Relaxed crystal structures

Zr2NbI6 (P-1), relaxed in r2SCAN+D4:
{"group": "P-1", "cell": {"a": 9.155, "b": 9.036, "c": 9.032, "alpha": 107.12, "beta": 106.94, "gamma": 107.5}, "sites": [["Nb", "2i", 0.2561, 0.028, 0.0842], ["Zr", "2i", 0.088, 0.2681, 0.0283], ["Zr", "2i", 0.0299, 0.0896, 0.2703], ["I", "2i", 0.4454, 0.3687, 0.1443], ["I", "2i", 0.1504, 0.4542, 0.3774], ["I", "2i", 0.3736, 0.144, 0.4416], ["I", "2i", 0.3046, 0.925, 0.7785], ["I", "2i", 0.7706, 0.3017, 0.9227], ["I", "2i", 0.9218, 0.7694, 0.3107]]}

ZrNb2I6 (P-1), relaxed in r2SCAN+D4:
{"group": "P-1", "cell": {"a": 9.376, "b": 8.939, "c": 8.902, "alpha": 107, "beta": 106.57, "gamma": 107.77}, "sites": [["Nb", "2i", 0.2079, 0.0216, 0.0673], ["Nb", "2i", 0.0856, 0.2627, 0.0277], ["Zr", "2i", 0.0327, 0.0933, 0.2842], ["I", "2i", 0.4273, 0.3637, 0.1373], ["I", "2i", 0.1535, 0.4578, 0.3747], ["I", "2i", 0.3648, 0.1393, 0.4328], ["I", "2i", 0.2902, 0.9244, 0.7787], ["I", "2i", 0.786, 0.3035, 0.9294], ["I", "2i", 0.9197, 0.7604, 0.3068]]}

Nb3I7 (P-1), relaxed in r2SCAN+D4:
{"group": "P-1", "cell": {"a": 9.275, "b": 8.915, "c": 10.533, "alpha": 60.37, "beta": 71.83, "gamma": 94.55}, "sites": [["Nb", "2i", 0.1636, 0.9806, 0.056], ["Nb", "2i", 0.0486, 0.2797, 0.9262], ["Nb", "2i", 0.8387, 0.9144, 0.2509], ["I", "2i", 0.63, 0.8028, 0.5768], ["I", "2i", 0.3135, 0.3159, -0.0062], ["I", "2i", 0.1917, 0.6226, 0.1805], ["I", "2i", 0.0672, 0.8755, 0.3762], ["I", "2i", 0.4418, 0.063, 0.7968], ["I", "2i", 0.8667, 0.2651, 0.2035], ["I", "2i", 0.2573, 0.4588, 0.6071]]}

ZrNbI5 (P-1), relaxed in r2SCAN+D4:
{"group": "P-1", "cell": {"a": 6.723, "b": 10.283, "c": 8.206, "alpha": 97.69, "beta": 68.22, "gamma": 72.46}, "sites": [["Nb", "2i", 0.217, 0.9218, 0.9903], ["Zr", "2i", 0.0757, 0.2664, 0.9934], ["I", "2i", 0.8133, 0.9661, 0.297], ["I", "2i", 0.2568, 0.139, 0.2317], ["I", "2i", 0.6285, 0.3412, 0.2707], ["I", "2i", 0.023, 0.5491, 0.2288], ["I", "2i", 0.44, 0.7501, 0.1917]]}

ZrNbI5 (P-1), relaxed in r2SCAN+rVV10:
{"group": "P-1", "cell": {"a": 6.7, "b": 10.241, "c": 8.116, "alpha": 97.53, "beta": 67.7, "gamma": 72.37}, "sites": [["Nb", "2i", 0.218, 0.9216, 0.9902], ["Zr", "2i", 0.0758, 0.2665, 0.9931], ["I", "2i", 0.8092, 0.9671, 0.3015], ["I", "2i", 0.2535, 0.1397, 0.2355], ["I", "2i", 0.6231, 0.3428, 0.2744], ["I", "2i", 0.021, 0.5491, 0.2328], ["I", "2i", 0.4374, 0.7492, 0.1946]]}

HfNbI5 (P-1), relaxed in r2SCAN+D4:
{"group": "P-1", "cell": {"a": 6.714, "b": 10.187, "c": 8.25, "alpha": 97.37, "beta": 67.83, "gamma": 72.44}, "sites": [["Nb", "2i", 0.2164, 0.9241, 0.9909], ["Hf", "2i", 0.08, 0.2633, 0.9925], ["I", "2i", 0.8114, 0.9651, 0.2977], ["I", "2i", 0.2528, 0.1419, 0.2333], ["I", "2i", 0.631, 0.3427, 0.2671], ["I", "2i", 0.0266, 0.5488, 0.2219], ["I", "2i", 0.4418, 0.7508, 0.1921]]}

TiNbI5 (P-1), relaxed in r2SCAN+D4:
{"group": "P-1", "cell": {"a": 6.66, "b": 10.189, "c": 8.058, "alpha": 97.35, "beta": 68.4, "gamma": 72.14}, "sites": [["Nb", "2i", 0.224, 0.9171, 0.9919], ["Ti", "2i", 0.0735, 0.2717, 0.994], ["I", "2i", 0.8118, 0.958, 0.2916], ["I", "2i", 0.2541, 0.1438, 0.2263], ["I", "2i", 0.6378, 0.3435, 0.2622], ["I", "2i", 0.0275, 0.5498, 0.2217], ["I", "2i", 0.4441, 0.7506, 0.1973]]}

ZrNbI4Br (P-1), relaxed in r2SCAN+D4:
{"group": "P-1", "cell": {"a": 6.684, "b": 10.006, "c": 8.275, "alpha": 96.9, "beta": 66.91, "gamma": 72.71}, "sites": [["Nb", "2i", 0.2181, 0.9191, 0.9897], ["Zr", "2i", 0.0734, 0.2756, 0.9939], ["I", "2i", 0.806, 0.9618, 0.2958], ["I", "2i", 0.2497, 0.1423, 0.2314], ["I", "2i", 0.6196, 0.3472, 0.2736], ["Br", "2i", 0.0214, 0.5459, 0.206], ["I", "2i", 0.4332, 0.7425, 0.1922]]}

ZrNbI5 (P-1), relaxed in r2SCAN+D4:
{"group": "P-1", "cell": {"a": 6.735, "b": 10.275, "c": 8.42, "alpha": 117.13, "beta": 87.79, "gamma": 72.39}, "sites": [["Nb", "2i", 0.2132, 0.9209, 0.9925], ["Zr", "2i", 0.0784, 0.2624, 0.9909], ["I", "2i", 0.9008, 0.0299, 0.2975], ["I", "2i", 0.3288, 0.1874, 0.2325], ["I", "2i", 0.7137, 0.3974, 0.265], ["I", "2i", 0.0979, 0.5935, 0.2241], ["I", "2i", 0.4976, 0.794, 0.1984]]}

ZrNbI5 (P1), relaxed in r2SCAN+D4:
{"group": "P1", "cell": {"a": 6.774, "b": 10.197, "c": 8.259, "alpha": 97.09, "beta": 67.22, "gamma": 72.96}, "sites": [["Zr", "1a", 0.24, 0.917, 0.99], ["Nb", "1a", 0.7848, 0.0889, 0.0076], ["Nb", "1a", 0.0768, 0.256, 0.9989], ["Zr", "1a", 0.9286, 0.7214, 0.0038], ["I", "1a", 0.8076, 0.9644, 0.2943], ["I", "1a", 0.1974, 0.0361, 0.7026], ["I", "1a", 0.2571, 0.1456, 0.2345], ["I", "1a", 0.7626, 0.8578, 0.767], ["I", "1a", 0.6309, 0.3436, 0.2693], ["I", "1a", 0.3858, 0.6468, 0.73], ["I", "1a", 0.0322, 0.5391, 0.2237], ["I", "1a", 0.9794, 0.4427, 0.7807], ["I", "1a", 0.4436, 0.7462, 0.2029], ["I", "1a", 0.5588, 0.247, 0.8077]]}
